Relaxed surfaces of AgInO2 (R-3m)

Miller indices refer to the conventional cell with roughly a = 3.3 Å, c = 18.9 Å. A slab's termination, or an adsorbate's site, needn't be the most stable one. Unless it was free, the lattice is the bulk crystal's, which may come from another functional.

A (01-12) slab (6 Ag, 6 In and 12 O atoms), relaxed in r2SCAN+rVV10:
24
Lattice="3.2982 0 0 0 6.6101 0 0 0 29.276" pbc="T T F"
O 0 3.05 7.381
In 1.649 1.92 7.98
Ag 0 5.027 8.052
O 0 0.494 8.417
O 1.649 2.184 10.107
In 0 0.863 10.593
Ag 1.649 4.18 10.666
O 1.649 6.187 11.17
O 0 1.331 12.725
In 1.649 0.038 13.298
Ag 0 3.33 13.295
O 0 5.333 13.856
O 1.649 0.482 15.42
Ag 1.649 2.485 15.981
In 0 5.777 15.978
O 1.649 4.484 16.551
O 0 6.238 18.106
Ag 0 1.635 18.61
In 1.649 4.952 18.683
O 0 3.631 19.169
O 1.649 5.321 20.859
Ag 1.649 0.788 21.224
In 0 3.895 21.296
O 1.649 2.764 21.895

A (01-12) slab (8 Ag, 8 In and 16 O atoms), relaxed in r2SCAN+rVV10 with the first 8 atoms held:
32
Lattice="3.2982 0 0 0 6.6101 0 0 0 34.7465" pbc="T T F"
O 1.649 0.502 15.406
Ag 1.649 2.496 16.006
In 0 5.801 16.006
O 1.649 4.49 16.605
O 0 6.289 18.141
Ag 0 1.673 18.741
In 1.649 4.978 18.741
O 0 3.667 19.341
O 0 3.045 7.387
In 1.649 1.916 7.987
Ag 0 5.022 8.056
O 0 0.488 8.422
O 1.649 2.176 10.114
In 0 0.857 10.599
Ag 1.649 4.17 10.677
O 1.649 6.178 11.177
O 0 1.321 12.729
In 1.649 0.025 13.303
Ag 0 3.319 13.315
O 0 5.323 13.886
O 1.649 5.456 20.86
Ag 1.649 0.849 21.432
In 0 4.144 21.443
O 1.649 2.848 22.017
O 0 4.601 23.569
In 1.649 3.312 24.147
Ag 0 6.609 24.07
O 0 1.993 24.632
O 1.649 3.68 26.324
Ag 1.649 5.757 26.69
In 0 2.253 26.76
O 1.649 1.124 27.359
